Relaxed surfaces of ThCoTcSi2 (I-4m2)

Miller indices refer to the conventional cell with roughly a = 4.1 Å, c = 9.8 Å. A slab's termination, or an adsorbate's site, needn't be the most stable one. Unless it was free, the lattice is the bulk crystal's, which may come from another functional.

A (001) slab (6 Co, 12 Si, 6 Tc and 6 Th atoms), relaxed in r2SCAN:
30
Lattice="5.8491 0 0 0 5.8491 0 0 0 30.2382" pbc="T T F"
Th 0 0 8.263
Si 2.925 0 9.097
Si 0 2.925 9.097
Tc 4.349 1.5 10.22
Tc 1.5 4.349 10.22
Co 1.469 1.468 10.277
Co 4.38 4.381 10.277
Si 0 0 11.38
Si 2.925 2.925 11.444
Th 2.925 0 12.681
Th 0 2.925 12.686
Si 0 0 13.981
Si 2.925 2.925 13.988
Tc 1.464 1.462 15.119
Co 4.389 1.462 15.119
Co 1.46 4.387 15.119
Tc 4.385 4.387 15.119
Si 2.925 0 16.251
Si 0 2.925 16.257
Th 0 0 17.552
Th 2.925 2.925 17.557
Si 2.925 0 18.794
Si 0 2.925 18.858
Tc 4.349 1.424 20.019
Co 1.469 1.456 19.961
Tc 1.5 4.425 20.019
Co 4.38 4.393 19.961
Si 0 0 21.141
Si 2.925 2.925 21.141
Th 0 2.925 21.976

A (001) slab (3 Co, 6 Si, 3 Tc and 3 Th atoms), relaxed in r2SCAN with the first 5 atoms held:
15
Lattice="4.136 0 0 0 4.136 0 0 0 28.9336" pbc="T T F"
Th 2.068 2.068 12.683
Si 0 0 13.987
Co 2.068 0 15.119
Tc 0 2.068 15.119
Si 2.068 2.068 16.251
Th 0 0 8.141
Si 2.068 2.068 9.015
Tc 2.068 0 10.215
Co 0 2.068 10.199
Si 0 0 11.431
Th 0 0 17.597
Si 2.068 2.068 18.876
Co 0 2.068 19.89
Tc 2.068 0 19.99
Si 0 0 20.977

A (103) slab (6 Co, 12 Si, 6 Tc and 6 Th atoms), relaxed in r2SCAN with the first 10 atoms held:
30
Lattice="4.136 0 0 -2.068 7.8887 0 0 0 29.6709" pbc="T T F"
Co 0 2.888 12.919
Si 0 0.563 13.307
Th 0 6.02 13.558
Si 2.068 3.587 13.809
Tc 2.068 1.262 14.197
Co 2.068 7.524 15.474
Si 2.068 5.199 15.861
Th 0 2.767 16.113
Si 2.068 0.335 16.364
Tc 0 5.898 16.751
Si 0 7 8.201
Co 2.068 1.469 8.269
Si 0 2.256 8.616
Th 2.068 4.67 8.614
Tc 2.068 7.756 9.059
Co 0 6.097 10.392
Si 0 3.787 10.753
Th 2.068 1.361 10.925
Si 2.068 6.832 11.248
Tc 2.068 4.494 11.636
Co 2.068 4.282 18.071
Si 2.068 1.933 18.394
Th 2.068 7.383 18.755
Si 0 4.989 18.915
Tc 0 2.651 19.33
Co 2.068 0.961 20.559
Th 2.068 4.088 21.009
Si 0 6.509 20.954
Si 0 1.634 21.434
Tc 2.068 7.254 21.801

A (105) slab (6 Co, 12 Si, 6 Tc and 6 Th atoms), relaxed in r2SCAN with the first 12 atoms held:
30
Lattice="4.136 0 0 -2.068 11.4305 0 0 0 25.9002" pbc="T T F"
Si 0 1.521 11.038
Th 2.068 3.948 11.336
Si 0 6.375 11.635
Co 0 8.728 11.777
Tc 2.068 6.857 12.659
Si 2.068 9.21 12.801
Th 2.068 0.207 13.099
Si 0 2.633 13.398
Co 0 4.986 13.54
Tc 2.068 3.116 14.422
Si 2.068 5.469 14.564
Th 0 7.896 14.862
Si 2.068 2.43 8.037
Th 0 0.223 8.142
Co 2.068 4.636 8.748
Tc 0 2.928 9.096
Si 0 5.364 9.224
Th 2.068 7.659 9.728
Si 0 10.021 9.799
Co 2.068 0.975 9.979
Tc 2.068 10.577 10.865
Si 2.068 10.335 15.173
Co 0 1.259 15.274
Tc 0 10.807 16.187
Si 2.068 1.697 16.296
Th 0 4.119 16.44
Si 2.068 6.496 16.834
Co 2.068 8.805 16.933
Tc 0 6.978 17.822
Si 0 9.258 17.915

A (116) slab (8 Co, 16 Si, 8 Tc and 8 Th atoms), relaxed in r2SCAN:
40
Lattice="5.8491 0 0 0 10.036 0 0 0 26.1186" pbc="T T F"
Si 5.815 3.116 7.886
Tc 4.301 4.867 8.179
Co 1.393 4.867 8.415
Si 0.006 6.698 8.392
Th 0.018 9.977 8.389
Si 2.935 0.382 9.151
Tc 1.503 2.253 9.434
Co 4.39 2.277 9.515
Th 2.916 7.277 9.539
Si 2.936 4.089 9.88
Si 0.013 7.904 10.675
Th 5.832 4.742 10.818
Co 1.483 9.729 10.911
Tc 4.383 9.744 10.914
Si 0.034 1.542 11.179
Si 2.935 5.357 12.095
Th 2.928 2.164 12.346
Tc 1.499 7.192 12.353
Co 4.387 7.203 12.351
Si 2.933 9.028 12.662
Si 0.008 2.801 13.456
Co 1.463 4.627 13.768
Tc 4.424 4.637 13.765
Th 0.004 9.666 13.772
Si 0.01 6.473 14.023
Si 2.958 0.251 14.94
Tc 1.458 2.085 15.205
Co 4.408 2.1 15.207
Th 2.908 7.087 15.301
Si 2.937 3.925 15.444
Si 0.011 7.74 16.239
Th 5.841 4.553 16.579
Co 1.465 9.553 16.604
Tc 4.427 9.577 16.685
Si 0.01 1.411 16.968
Th 2.943 1.852 17.729
Si 2.931 5.132 17.727
Co 4.317 6.962 17.704
Tc 1.377 6.962 17.94
Si 2.89 8.713 18.232
